Relaxed structures from a DFT study of Pt(MeCp)Me3 adsorbed on bare Cu(111)

They can include metastable forms and reference structures, such as a clean host or a free molecule. Learned potentials proposed many of the starting structures, and made any amorphous part.

A slab (C9Cu64H16Pt), relaxed in r2SCAN+rVV10 with the first 32 atoms held:
90
Lattice="10.07 0 0 -5.035 8.7209 0 0 0 27" pbc="T T F"
Cu 0 1.454 5
Cu 2.518 1.454 5
Cu 5.035 1.454 5
Cu 7.553 1.454 5
Cu -1.259 3.634 5
Cu 1.259 3.634 5
Cu 3.776 3.634 5
Cu 6.294 3.634 5
Cu -2.518 5.814 5
Cu 0 5.814 5
Cu 2.518 5.814 5
Cu 5.035 5.814 5
Cu -3.776 7.994 5
Cu -1.259 7.994 5
Cu 1.259 7.994 5
Cu 3.776 7.994 5
Cu 1.259 0.727 7.056
Cu 3.776 0.727 7.056
Cu 6.294 0.727 7.056
Cu 8.811 0.727 7.056
Cu 0 2.907 7.056
Cu 2.518 2.907 7.056
Cu 5.035 2.907 7.056
Cu 7.553 2.907 7.056
Cu -1.259 5.087 7.056
Cu 1.259 5.087 7.056
Cu 3.776 5.087 7.056
Cu 6.294 5.087 7.056
Cu -2.518 7.267 7.056
Cu 0 7.267 7.056
Cu 2.518 7.267 7.056
Cu 5.035 7.267 7.056
Cu 2.481 0.021 9.096
Cu 5 0.025 9.126
Cu 7.513 0.019 9.099
Cu 10.034 0.023 9.091
Cu 1.22 2.203 9.09
Cu 3.744 2.197 9.106
Cu 6.249 2.199 9.106
Cu 8.775 2.201 9.091
Cu -0.037 4.38 9.091
Cu 2.477 4.381 9.089
Cu 4.996 4.384 9.093
Cu 7.517 4.382 9.092
Cu -1.298 6.563 9.098
Cu 1.223 6.565 9.098
Cu 3.74 6.561 9.095
Cu 6.254 6.563 9.097
Cu -0.048 1.481 11.131
Cu 2.454 1.484 11.112
Cu 7.517 1.485 11.108
Cu -1.306 3.66 11.124
Cu 1.211 3.66 11.127
Cu 3.724 3.674 11.116
Cu 6.248 3.676 11.114
Cu -2.571 5.84 11.125
Cu -0.048 5.833 11.11
Cu 2.475 5.834 11.126
Cu 4.986 5.842 11.136
Cu -3.831 8.02 11.128
Cu -1.324 8.015 11.13
Cu 1.23 8.005 11.146
Cu 3.742 8.017 11.121
Cu 4.982 1.489 11.174
H -0.402 5.674 13.515
H 6.928 1.586 13.667
H 4.317 2.258 13.69
C 6.097 0.9 13.766
C 4.718 1.257 13.769
C 3.963 0.057 14.025
H 2.077 7.639 14.047
C 1.163 8.212 14
H -2.148 8.71 14.095
C -0.164 7.694 14.168
C -0.517 6.272 14.43
H -1.553 6.175 14.756
H 0.137 5.832 15.186
Pt 5.286 0.503 15.926
H 7.739 1.058 16.605
H 3.776 2.518 16.605
H 6.728 2.521 16.76
C 6.785 1.45 16.961
C 3.999 1.579 17.114
H 3.08 1.007 17.249
H -0.602 7.18 17.291
H 1.18 7.277 17.399
C 0.25 7.845 17.446
H 6.705 1.282 18.034
H 4.436 1.795 18.088
H 0.164 8.317 18.423

A slab (C9Cu64H16Pt), relaxed in r2SCAN+rVV10 with the first 32 atoms held:
90
Lattice="10.07 0 0 -5.035 8.7209 0 0 0 27" pbc="T T F"
Cu 0 1.454 5
Cu 2.518 1.454 5
Cu 5.035 1.454 5
Cu 7.553 1.454 5
Cu -1.259 3.634 5
Cu 1.259 3.634 5
Cu 3.776 3.634 5
Cu 6.294 3.634 5
Cu -2.518 5.814 5
Cu 0 5.814 5
Cu 2.518 5.814 5
Cu 5.035 5.814 5
Cu -3.776 7.994 5
Cu -1.259 7.994 5
Cu 1.259 7.994 5
Cu 3.776 7.994 5
Cu 1.259 0.727 7.056
Cu 3.776 0.727 7.056
Cu 6.294 0.727 7.056
Cu 8.811 0.727 7.056
Cu 0 2.907 7.056
Cu 2.518 2.907 7.056
Cu 5.035 2.907 7.056
Cu 7.553 2.907 7.056
Cu -1.259 5.087 7.056
Cu 1.259 5.087 7.056
Cu 3.776 5.087 7.056
Cu 6.294 5.087 7.056
Cu -2.518 7.267 7.056
Cu 0 7.267 7.056
Cu 2.518 7.267 7.056
Cu 5.035 7.267 7.056
Cu 2.475 0.019 9.11
Cu 4.999 0.023 9.092
Cu 7.515 0.023 9.094
Cu 10.039 0.023 9.115
Cu 1.22 2.197 9.108
Cu 3.739 2.201 9.097
Cu 6.255 2.204 9.09
Cu 8.774 2.2 9.099
Cu -0.039 4.383 9.094
Cu 2.481 4.381 9.095
Cu 5 4.379 9.09
Cu 7.513 4.379 9.089
Cu -1.296 6.561 9.091
Cu 1.221 6.562 9.097
Cu 3.74 6.562 9.093
Cu 6.256 6.569 9.106
Cu -0.064 1.497 11.143
Cu 2.485 1.488 11.13
Cu 4.993 1.481 11.125
Cu 7.493 1.483 11.12
Cu -1.312 3.668 11.126
Cu 1.21 3.672 11.113
Cu 3.734 3.662 11.124
Cu 6.247 3.66 11.13
Cu -2.558 5.83 11.115
Cu -0.046 5.841 11.131
Cu 2.469 5.842 11.128
Cu 4.983 5.829 11.113
Cu -1.289 8.014 11.112
Cu 1.211 8.021 11.135
Cu 3.715 8.014 11.111
Cu -3.818 8.013 11.172
H 1.493 3.826 13.513
H -3.081 7.258 13.694
H 4.361 7.85 13.683
C -3.511 8.246 13.776
C -4.899 8.561 13.779
C 2.245 0.747 14.026
C -0.006 1.245 14.014
H 3.319 0.847 14.09
H -0.937 1.792 14.063
C 1.305 1.803 14.174
C 1.618 3.234 14.432
H 2.649 3.362 14.764
H 0.948 3.66 15.181
Pt 0.948 0.266 15.935
H -2.54 6.998 16.61
H 3.546 8.387 16.636
H 4.586 6.944 16.788
C 4.511 8.014 16.987
C -2.771 7.937 17.116
H -1.86 8.525 17.238
H 1.775 2.328 17.288
H -0.004 2.2 17.41
C 0.937 1.648 17.452
H -3.194 7.721 18.096
H 4.596 8.188 18.058
H 1.039 1.181 18.43

A slab (C9Cu64H16Pt), relaxed in r2SCAN+rVV10 with the first 32 atoms held:
90
Lattice="10.07 0 0 -5.035 8.7209 0 0 0 27" pbc="T T F"
Cu 0 1.454 5
Cu 2.518 1.454 5
Cu 5.035 1.454 5
Cu 7.553 1.454 5
Cu -1.259 3.634 5
Cu 1.259 3.634 5
Cu 3.776 3.634 5
Cu 6.294 3.634 5
Cu -2.518 5.814 5
Cu 0 5.814 5
Cu 2.518 5.814 5
Cu 5.035 5.814 5
Cu -3.776 7.994 5
Cu -1.259 7.994 5
Cu 1.259 7.994 5
Cu 3.776 7.994 5
Cu 1.259 0.727 7.056
Cu 3.776 0.727 7.056
Cu 6.294 0.727 7.056
Cu 8.811 0.727 7.056
Cu 0 2.907 7.056
Cu 2.518 2.907 7.056
Cu 5.035 2.907 7.056
Cu 7.553 2.907 7.056
Cu -1.259 5.087 7.056
Cu 1.259 5.087 7.056
Cu 3.776 5.087 7.056
Cu 6.294 5.087 7.056
Cu -2.518 7.267 7.056
Cu 0 7.267 7.056
Cu 2.518 7.267 7.056
Cu 5.035 7.267 7.056
Cu 2.478 0.022 9.093
Cu 4.999 0.021 9.095
Cu 7.517 0.018 9.09
Cu 10.03 0.019 9.088
Cu 1.222 2.2 9.091
Cu 3.739 2.202 9.097
Cu 6.257 2.201 9.093
Cu 8.773 2.209 9.106
Cu -0.043 4.381 9.111
Cu 2.482 4.383 9.092
Cu 4.997 4.383 9.094
Cu 7.521 4.382 9.115
Cu -1.297 6.557 9.109
Cu 1.221 6.561 9.098
Cu 3.738 6.564 9.091
Cu 6.256 6.561 9.097
Cu -0.041 1.469 11.114
Cu 2.471 1.481 11.13
Cu 4.987 1.481 11.129
Cu 7.501 1.469 11.114
Cu 1.229 3.654 11.11
Cu 3.729 3.661 11.135
Cu 6.232 3.654 11.111
Cu -0.034 5.849 11.135
Cu 2.477 5.841 11.125
Cu 4.977 5.843 11.122
Cu -2.583 5.856 11.139
Cu -3.829 8.027 11.125
Cu -1.307 8.032 11.114
Cu 1.216 8.023 11.125
Cu 3.729 8.02 11.13
Cu -1.301 3.653 11.172
H -1.312 8.208 13.51
H -0.332 2.99 13.688
H 7.064 3.322 13.706
C -0.856 3.93 13.777
C -2.268 4.109 13.793
C -0.255 5.217 14.016
C -2.544 5.494 14.03
H 0.805 5.421 14.071
H 6.548 5.947 14.087
C -1.292 6.177 14.174
C -1.117 7.632 14.427
H -0.099 7.86 14.745
H -1.815 7.992 15.185
Pt -1.479 4.614 15.94
H 0.226 2.751 16.597
H 6.222 3.812 16.67
H 7.382 2.463 16.812
C 7.218 3.523 17.009
C -0.067 3.673 17.102
H 0.8 4.328 17.204
H -0.807 6.738 17.284
H -2.567 6.462 17.43
C -1.583 5.991 17.458
H -0.456 3.432 18.09
H 7.301 3.707 18.079
H -1.429 5.533 18.434

A slab (C9Cu64H16Pt), relaxed in rev-vdW-DF2 with the first 32 atoms held:
90
Lattice="10.204 0 0 -5.102 8.8369 0 0 0 27.3591" pbc="T T F"
Cu 0 1.473 5.066
Cu 2.551 1.473 5.066
Cu 5.102 1.473 5.066
Cu 7.653 1.473 5.066
Cu -1.276 3.682 5.066
Cu 1.276 3.682 5.066
Cu 3.826 3.682 5.066
Cu 6.378 3.682 5.066
Cu -2.551 5.891 5.066
Cu 0 5.891 5.066
Cu 2.551 5.891 5.066
Cu 5.102 5.891 5.066
Cu -3.826 8.1 5.066
Cu -1.276 8.1 5.066
Cu 1.276 8.1 5.066
Cu 3.826 8.1 5.066
Cu 1.276 0.737 7.15
Cu 3.826 0.737 7.15
Cu 6.378 0.737 7.15
Cu 8.928 0.737 7.15
Cu 0 2.946 7.15
Cu 2.551 2.946 7.15
Cu 5.102 2.946 7.15
Cu 7.653 2.946 7.15
Cu -1.276 5.155 7.15
Cu 1.276 5.155 7.15
Cu 3.826 5.155 7.15
Cu 6.378 5.155 7.15
Cu -2.551 7.364 7.15
Cu 0 7.364 7.15
Cu 2.552 7.364 7.15
Cu 5.102 7.364 7.15
Cu 2.516 0.021 9.213
Cu 5.07 0.025 9.238
Cu 7.617 0.018 9.217
Cu 10.17 0.022 9.212
Cu 1.24 2.231 9.211
Cu 3.796 2.227 9.223
Cu 6.337 2.228 9.222
Cu 8.895 2.23 9.211
Cu -0.034 4.438 9.211
Cu 2.514 4.439 9.21
Cu 5.067 4.441 9.212
Cu 7.621 4.439 9.211
Cu -1.311 6.649 9.214
Cu 3.792 6.647 9.215
Cu 6.341 6.649 9.216
Cu 1.243 6.65 9.215
Cu -0.043 1.498 11.281
Cu 2.496 1.501 11.263
Cu 5.057 1.507 11.313
Cu 7.62 1.501 11.257
Cu -1.317 3.707 11.275
Cu 1.232 3.708 11.279
Cu 3.78 3.719 11.264
Cu 6.338 3.721 11.263
Cu -2.597 5.917 11.273
Cu -0.042 5.911 11.261
Cu 2.511 5.912 11.278
Cu 5.059 5.918 11.284
Cu -3.874 8.126 11.278
Cu -1.33 8.123 11.272
Cu 1.246 8.113 11.288
Cu 3.793 8.123 11.273
H -0.662 5.942 13.773
H 7.083 1.579 13.933
H 4.508 2.419 13.917
C 6.204 0.946 14.044
C 4.846 1.39 14.023
H 2.924 0.241 14.332
C 4.011 0.241 14.281
C 1.11 8.369 14.294
H 1.992 7.734 14.353
C -0.252 7.936 14.447
C -0.702 6.536 14.706
H -1.74 6.509 15.066
H -0.058 6.033 15.441
Pt 5.337 0.625 16.198
H 4.095 2.842 16.864
H 7.829 0.895 16.973
H 7.005 2.493 17.015
C 6.914 1.427 17.268
H 3.135 1.422 17.408
C 4.142 1.859 17.352
H -0.886 7.551 17.594
H 0.906 7.412 17.699
C 0.053 8.104 17.743
H 6.767 1.324 18.35
H 4.543 1.979 18.366
H 0.033 8.594 18.724

A slab (C9Cu64H16Pt), relaxed in vdW-DF2 with the first 32 atoms held:
90
Lattice="10.6168 0 0 -5.3084 9.1944 0 0 0 28.4661" pbc="T T F"
Cu 0 1.533 5.271
Cu 2.655 1.533 5.271
Cu 5.308 1.533 5.271
Cu 7.963 1.533 5.271
Cu -1.327 3.831 5.271
Cu 1.327 3.831 5.271
Cu 3.981 3.831 5.271
Cu 6.636 3.831 5.271
Cu -2.655 6.13 5.271
Cu 0 6.13 5.271
Cu 2.655 6.13 5.271
Cu 5.308 6.13 5.271
Cu -3.981 8.428 5.271
Cu -1.327 8.428 5.271
Cu 1.327 8.428 5.271
Cu 3.981 8.428 5.271
Cu 1.327 0.766 7.439
Cu 3.981 0.766 7.439
Cu 6.636 0.766 7.439
Cu 9.289 0.766 7.439
Cu 0 3.065 7.439
Cu 2.655 3.065 7.439
Cu 5.308 3.065 7.439
Cu 7.963 3.065 7.439
Cu -1.327 5.363 7.439
Cu 1.327 5.363 7.439
Cu 3.981 5.363 7.439
Cu 6.636 5.363 7.439
Cu -2.655 7.662 7.439
Cu 0 7.662 7.439
Cu 2.655 7.662 7.439
Cu 5.308 7.662 7.439
Cu 2.63 0.012 9.587
Cu 5.286 0.012 9.598
Cu 7.939 0.011 9.587
Cu 10.594 0.013 9.586
Cu 1.302 2.312 9.585
Cu 3.958 2.311 9.589
Cu 6.61 2.311 9.589
Cu 9.268 2.311 9.585
Cu -0.023 4.607 9.584
Cu 2.63 4.609 9.585
Cu 5.284 4.611 9.587
Cu 7.94 4.61 9.586
Cu -1.352 6.908 9.587
Cu 1.306 6.908 9.585
Cu 3.959 6.908 9.588
Cu 6.61 6.909 9.588
Cu -0.024 1.544 11.748
Cu 2.623 1.547 11.734
Cu 5.283 1.548 11.743
Cu 7.945 1.546 11.728
Cu -1.351 3.841 11.741
Cu 1.304 3.842 11.745
Cu 3.956 3.847 11.741
Cu 6.612 3.848 11.738
Cu -2.682 6.141 11.74
Cu -0.024 6.135 11.725
Cu 2.634 6.137 11.744
Cu 5.284 6.142 11.749
Cu -4.008 8.44 11.746
Cu -1.36 8.437 11.739
Cu 1.315 8.43 11.74
Cu 3.964 8.438 11.742
H -0.337 6.057 14.439
H 7.129 1.607 14.832
H 4.478 2.087 14.848
C 6.35 0.869 14.949
C 4.95 1.123 14.956
C 1.24 8.65 15.137
C -1.035 9.059 15.149
H 2.19 8.139 15.155
H -2.104 8.912 15.182
C -0.047 8.028 15.251
C -0.309 6.555 15.416
H -1.27 6.373 15.902
H 0.474 6.073 16.005
Pt 5.547 0.34 17.224
H 8.04 0.576 18.115
H 7.251 2.181 18.119
H 4.358 2.564 18.071
H 3.251 1.175 18.279
C 7.136 1.128 18.375
C 4.271 1.533 18.416
H -0.911 7.535 18.535
H 0.867 7.332 18.568
C 0.044 8.035 18.699
H 6.936 1.028 19.44
H 4.547 1.472 19.467
H 0.073 8.455 19.703
